Relaxed structures from a DFT study of AlHI2 adsorbed on Al-terminated Al3Ta(110)

They can include metastable forms and reference structures, such as a clean host or a free molecule. Learned potentials proposed many of the starting structures, and made any amorphous part.

A slab (Al67HI2Ta18), relaxed in rev-vdW-DF2 with the first 48 atoms held:
88
Lattice="10.8783 0 0 -2.7196 12.8247 0 0 0 25" pbc="T T F"
Al 1.36 2.138 6
Al 4.079 2.138 6
Al 6.799 2.138 6
Al 9.518 2.138 6
Al -1.36 6.412 6
Al 1.36 6.412 6
Al 4.079 6.412 6
Al 6.799 6.412 6
Al -1.36 10.687 6
Al 1.36 10.687 6
Al 4.079 10.687 6
Al 6.799 10.687 6
Al 0 0 7.36
Ta 2.72 0 7.36
Al 5.439 0 7.36
Ta 8.159 0 7.36
Ta 0 4.275 7.36
Al 2.72 4.275 7.36
Ta 5.439 4.275 7.36
Al 8.159 4.275 7.36
Al 0 8.55 7.36
Ta 2.72 8.55 7.36
Al 5.439 8.55 7.36
Ta 8.159 8.55 7.36
Al 1.36 2.138 8.72
Al 4.079 2.138 8.72
Al 6.799 2.138 8.72
Al 9.518 2.138 8.72
Al -1.36 6.412 8.72
Al 1.36 6.412 8.72
Al 4.079 6.412 8.72
Al 6.799 6.412 8.72
Al -1.36 10.687 8.72
Al 1.36 10.687 8.72
Al 4.079 10.687 8.72
Al 6.799 10.687 8.72
Ta 0 0 10.079
Al 2.72 0 10.079
Ta 5.439 0 10.079
Al 8.159 0 10.079
Al 0 4.275 10.079
Ta 2.72 4.275 10.079
Al 5.439 4.275 10.079
Ta 8.159 4.275 10.079
Ta 0 8.55 10.079
Al 2.72 8.55 10.079
Ta 5.439 8.55 10.079
Al 8.159 8.55 10.079
Al 1.358 2.136 11.414
Al 4.078 2.14 11.412
Al 6.798 2.143 11.415
Al 9.518 2.135 11.419
Al -1.36 6.415 11.397
Al 1.359 6.41 11.417
Al 4.081 6.408 11.403
Al 6.797 6.412 11.418
Al -1.361 10.684 11.408
Al 1.36 10.692 11.397
Al 4.082 10.693 11.405
Al 6.799 10.681 11.432
Ta -0.002 4.272 12.794
Ta 5.43 4.283 12.782
Ta 2.724 8.548 12.776
Ta 8.17 8.547 12.807
Ta 0.004 12.818 12.781
Ta 5.429 12.822 12.788
Al 5.437 0.017 12.996
Al 2.712 4.269 13.003
Al 8.155 4.279 13.029
Al 0.018 8.568 12.969
Al 5.442 8.557 12.993
Al 8.159 12.81 13.047
Al 4.079 2.14 14.049
Al -1.332 6.412 14.013
Al 4.059 6.403 14.027
Al 1.381 10.697 14.025
Al 4.046 10.697 14.029
Al 1.362 2.129 14.055
Al 6.795 2.14 14.055
Al 9.513 2.132 14.059
Al 1.363 6.419 14.06
Al 6.769 6.376 14.113
Al -1.307 10.707 14.085
Al 6.733 10.746 14.151
Al 7.915 8.798 15.469
H 6.838 10.163 15.817
I -1.045 9.927 16.93
I 6.821 6.903 16.986

A slab (Al67HI2Ta18), relaxed in rev-vdW-DF2 with the first 48 atoms held:
88
Lattice="10.8783 0 0 -2.7196 12.8247 0 0 0 25" pbc="T T F"
Al 1.36 2.138 6
Al 4.079 2.138 6
Al 6.799 2.138 6
Al 9.518 2.138 6
Al -1.36 6.412 6
Al 1.36 6.412 6
Al 4.079 6.412 6
Al 6.799 6.412 6
Al -1.36 10.687 6
Al 1.36 10.687 6
Al 4.079 10.687 6
Al 6.799 10.687 6
Al 0 0 7.36
Ta 2.72 0 7.36
Al 5.439 0 7.36
Ta 8.159 0 7.36
Ta 0 4.275 7.36
Al 2.72 4.275 7.36
Ta 5.439 4.275 7.36
Al 8.159 4.275 7.36
Al 0 8.55 7.36
Ta 2.72 8.55 7.36
Al 5.439 8.55 7.36
Ta 8.159 8.55 7.36
Al 1.36 2.138 8.72
Al 4.079 2.138 8.72
Al 6.799 2.138 8.72
Al 9.518 2.138 8.72
Al -1.36 6.412 8.72
Al 1.36 6.412 8.72
Al 4.079 6.412 8.72
Al 6.799 6.412 8.72
Al -1.36 10.687 8.72
Al 1.36 10.687 8.72
Al 4.079 10.687 8.72
Al 6.799 10.687 8.72
Ta 0 0 10.079
Al 2.72 0 10.079
Ta 5.439 0 10.079
Al 8.159 0 10.079
Al 0 4.275 10.079
Ta 2.72 4.275 10.079
Al 5.439 4.275 10.079
Ta 8.159 4.275 10.079
Ta 0 8.55 10.079
Al 2.72 8.55 10.079
Ta 5.439 8.55 10.079
Al 8.159 8.55 10.079
Al 1.364 2.136 11.406
Al 4.079 2.139 11.432
Al 6.796 2.141 11.385
Al 9.52 2.137 11.414
Al -1.357 6.414 11.412
Al 1.365 6.414 11.407
Al 4.079 6.41 11.431
Al 6.795 6.408 11.385
Al -1.361 10.69 11.411
Al 1.358 10.689 11.415
Al 4.079 10.684 11.419
Al 6.799 10.687 11.413
Ta 2.71 0.007 12.775
Ta 0.012 4.276 12.783
Ta 5.459 4.275 12.838
Ta 2.711 8.542 12.777
Ta 8.16 8.554 12.783
Ta 5.44 12.821 12.785
Al 5.431 0.001 13.012
Al 2.73 4.274 13.03
Al 8.19 4.275 12.963
Al 5.43 8.545 13.008
Al -0.003 8.563 13.002
Al 8.154 12.816 12.999
Al 1.349 2.121 14.033
Al 6.853 2.106 13.989
Al 1.347 6.427 14.033
Al 6.855 6.445 13.988
Al -1.352 10.7 14.049
Al 9.538 2.135 14.059
Al -1.34 6.415 14.057
Al 1.362 10.69 14.056
Al 4.073 10.677 14.063
Al 6.797 10.683 14.055
Al 4.052 2.095 14.154
Al 4.054 6.453 14.153
Al 5.738 4.272 15.586
H 7.078 4.273 16.472
I 4.381 2.185 16.881
I 4.382 6.362 16.879
